Relaxed surfaces of Sm2CuMnO6 (P21/c)

Miller indices refer to the conventional cell with roughly a = 5.4 Å, b = 5.8 Å, c = 9.2 Å, beta = 125.6°. A slab's termination, or an adsorbate's site, needn't be the most stable one. Unless it was free, the lattice is the bulk crystal's, which may come from another functional.

A (010) slab with OH added as an adsorbate (4 Cu, 1 H, 4 Mn, 25 O and 8 Sm atoms, net moment 15 μB), relaxed in r2SCAN with the first 28 atoms held:
42
Lattice="5.3574 0 0 -0.018 7.395 0 0 0 26.4733" pbc="T T F"
O 1.732 0.15 6.78
O 1.578 3.539 6.845
O 4.822 1.903 7.474
Sm 2.491 5.594 7.504
Cu 0.019 0.073 7.656
Mn 0.055 3.59 7.82
O 0.253 5.519 7.814
Sm 2.578 1.819 8.029
O 3.766 4.015 8.77
O 3.729 7.074 8.93
O 0.914 3.334 9.376
O 1.179 0.325 9.591
Sm 5.24 5.571 10.155
O 3.213 1.841 10.387
Cu 2.72 3.676 10.529
Mn 2.72 0.036 10.565
O 2.225 5.551 10.622
Sm 0.102 1.819 11.018
O 4.276 7.07 11.656
O 4.451 4.058 11.802
O 1.781 0.36 12.171
O 1.607 3.373 12.317
Sm 2.772 5.517 12.955
O 4.913 1.854 13.352
Mn 0.032 3.734 13.408
Cu 0.032 7.374 13.445
O 0.525 5.538 13.587
Sm 2.57 1.874 13.819
O 3.851 4.04 14.366
O 3.465 6.995 14.658
O 0.974 0.334 15.177
O 1.043 3.347 15.152
Sm 5.124 5.555 15.918
O 3.012 1.876 16.07
Cu 2.609 3.713 16.251
Mn 2.556 7.298 16.27
O 2.041 5.497 16.464
Sm 5.223 1.777 16.654
O 4.184 3.851 17.167
O 4.094 7.189 17.172
O 1.477 0.476 17.775
H 1.661 7.362 18.563

A (010) slab with OH added as an adsorbate (4 Cu, 1 H, 4 Mn, 25 O and 8 Sm atoms, net moment 15 μB), relaxed in r2SCAN with the first 28 atoms held:
42
Lattice="5.3574 0 0 -0.018 7.395 0 0 0 26.4733" pbc="T T F"
O 1.732 0.15 6.78
O 1.578 3.539 6.845
O 4.822 1.903 7.474
Sm 2.491 5.594 7.504
Cu 0.019 0.073 7.656
Mn 0.055 3.59 7.82
O 0.253 5.519 7.814
Sm 2.578 1.819 8.029
O 3.766 4.015 8.77
O 3.729 7.074 8.93
O 0.914 3.334 9.376
O 1.179 0.325 9.591
Sm 5.24 5.571 10.155
O 3.213 1.841 10.387
Cu 2.72 3.676 10.529
Mn 2.72 0.036 10.565
O 2.225 5.551 10.622
Sm 0.102 1.819 11.018
O 4.276 7.07 11.656
O 4.451 4.058 11.802
O 1.781 0.36 12.171
O 1.607 3.373 12.317
Sm 2.772 5.517 12.955
O 4.913 1.854 13.352
Mn 0.032 3.734 13.408
Cu 0.032 7.374 13.445
O 0.525 5.538 13.587
Sm 2.57 1.874 13.819
O 3.777 3.945 14.333
O 1.138 3.447 14.99
O 3.49 6.55 15.046
O 1.034 0.461 15.062
Cu 2.857 3.885 16.024
O 3.215 1.724 16.115
Sm 0.285 5.635 16.109
Mn 3.064 0.04 16.46
Sm 0.207 2.066 16.663
O 4.412 4.006 17.013
O 4.519 7.341 17.314
O 1.821 6.928 17.436
O 1.629 3.92 17.485
H 2.15 4.171 18.255

A (010) slab (4 Cu, 4 Mn, 24 O and 8 Sm atoms, net moment 16 μB), relaxed in r2SCAN with the first 28 atoms held:
40
Lattice="5.3574 0 0 -0.018 7.395 0 0 0 26.4733" pbc="T T F"
O 1.732 0.15 6.78
O 1.578 3.539 6.845
O 4.822 1.903 7.474
Sm 2.491 5.594 7.504
Cu 0.019 0.073 7.656
Mn 0.055 3.59 7.82
O 0.253 5.519 7.814
Sm 2.578 1.819 8.029
O 3.766 4.015 8.77
O 3.729 7.074 8.93
O 0.914 3.334 9.376
O 1.179 0.325 9.591
Sm 5.24 5.571 10.155
O 3.213 1.841 10.387
Cu 2.72 3.676 10.529
Mn 2.72 0.036 10.565
O 2.225 5.551 10.622
Sm 0.102 1.819 11.018
O 4.276 7.07 11.656
O 4.451 4.058 11.802
O 1.781 0.36 12.171
O 1.607 3.373 12.317
Sm 2.772 5.517 12.955
O 4.913 1.854 13.352
Mn 0.032 3.734 13.408
Cu 0.032 7.374 13.445
O 0.525 5.538 13.587
Sm 2.57 1.874 13.819
O 3.849 4.022 14.382
O 3.582 7.032 14.598
O 1.058 3.377 15.043
O 1.095 0.318 15.203
Sm 5.247 5.517 15.945
O 2.939 1.821 16.159
Mn 2.723 7.286 16.153
Cu 2.689 3.771 16.318
Sm 5.178 1.896 16.469
O 2.133 5.6 16.5
O 4.246 7.236 17.128
O 4.401 3.847 17.194

A (010) slab (4 Cu, 4 Mn, 24 O and 8 Sm atoms, net moment 8 μB), relaxed in HSE06+D4 with the first 28 atoms held:
40
Lattice="5.3574 0 0 -0.018 7.395 0 0 0 26.4733" pbc="T T F"
O 1.732 0.15 6.78
O 1.578 3.539 6.845
O 4.822 1.903 7.474
Sm 2.491 5.594 7.504
Cu 0.019 0.073 7.656
Mn 0.055 3.59 7.82
O 0.253 5.519 7.814
Sm 2.578 1.819 8.029
O 3.766 4.015 8.77
O 3.729 7.074 8.93
O 0.914 3.334 9.376
O 1.179 0.325 9.591
Sm 5.24 5.571 10.155
O 3.213 1.841 10.387
Cu 2.72 3.676 10.529
Mn 2.72 0.036 10.565
O 2.225 5.551 10.622
Sm 0.102 1.819 11.018
O 4.276 7.07 11.656
O 4.451 4.058 11.802
O 1.781 0.36 12.171
O 1.607 3.373 12.317
Sm 2.772 5.517 12.955
O 4.913 1.854 13.352
Mn 0.032 3.734 13.408
Cu 0.032 7.374 13.445
O 0.525 5.538 13.587
Sm 2.57 1.874 13.819
O 3.857 4.023 14.362
O 3.549 7.018 14.585
O 1.052 3.373 15.018
O 1.085 0.311 15.207
Sm 5.254 5.52 15.928
O 2.925 1.806 16.13
Mn 2.716 7.281 16.127
Cu 2.698 3.793 16.302
Sm 5.154 1.902 16.409
O 2.127 5.621 16.494
O 4.227 7.236 17.086
O 4.423 3.851 17.153

A (010) slab with OH added as an adsorbate (4 Cu, 1 H, 4 Mn, 25 O and 8 Sm atoms, net moment 9 μB), relaxed in HSE06+D4 with the first 28 atoms held:
42
Lattice="5.3574 0 0 -0.018 7.395 0 0 0 26.4733" pbc="T T F"
O 1.732 0.15 6.78
O 1.578 3.539 6.845
O 4.822 1.903 7.474
Sm 2.491 5.594 7.504
Cu 0.019 0.073 7.656
Mn 0.055 3.59 7.82
O 0.253 5.519 7.814
Sm 2.578 1.819 8.029
O 3.766 4.015 8.77
O 3.729 7.074 8.93
O 0.914 3.334 9.376
O 1.179 0.325 9.591
Sm 5.24 5.571 10.155
O 3.213 1.841 10.387
Cu 2.72 3.676 10.529
Mn 2.72 0.036 10.565
O 2.225 5.551 10.622
Sm 0.102 1.819 11.018
O 4.276 7.07 11.656
O 4.451 4.058 11.802
O 1.781 0.36 12.171
O 1.607 3.373 12.317
Sm 2.772 5.517 12.955
O 4.913 1.854 13.352
Mn 0.032 3.734 13.408
Cu 0.032 7.374 13.445
O 0.525 5.538 13.587
Sm 2.57 1.874 13.819
O 3.868 4.048 14.346
O 3.45 6.997 14.644
O 1.045 3.342 15.143
O 0.978 0.331 15.18
Sm 5.126 5.56 15.902
O 3.014 1.895 16.047
Cu 2.609 3.708 16.224
Mn 2.541 7.282 16.237
O 2.043 5.487 16.422
Sm 5.209 1.764 16.613
O 4.165 3.852 17.13
O 4.075 7.188 17.134
O 1.464 0.459 17.731
H 1.771 0.085 18.556
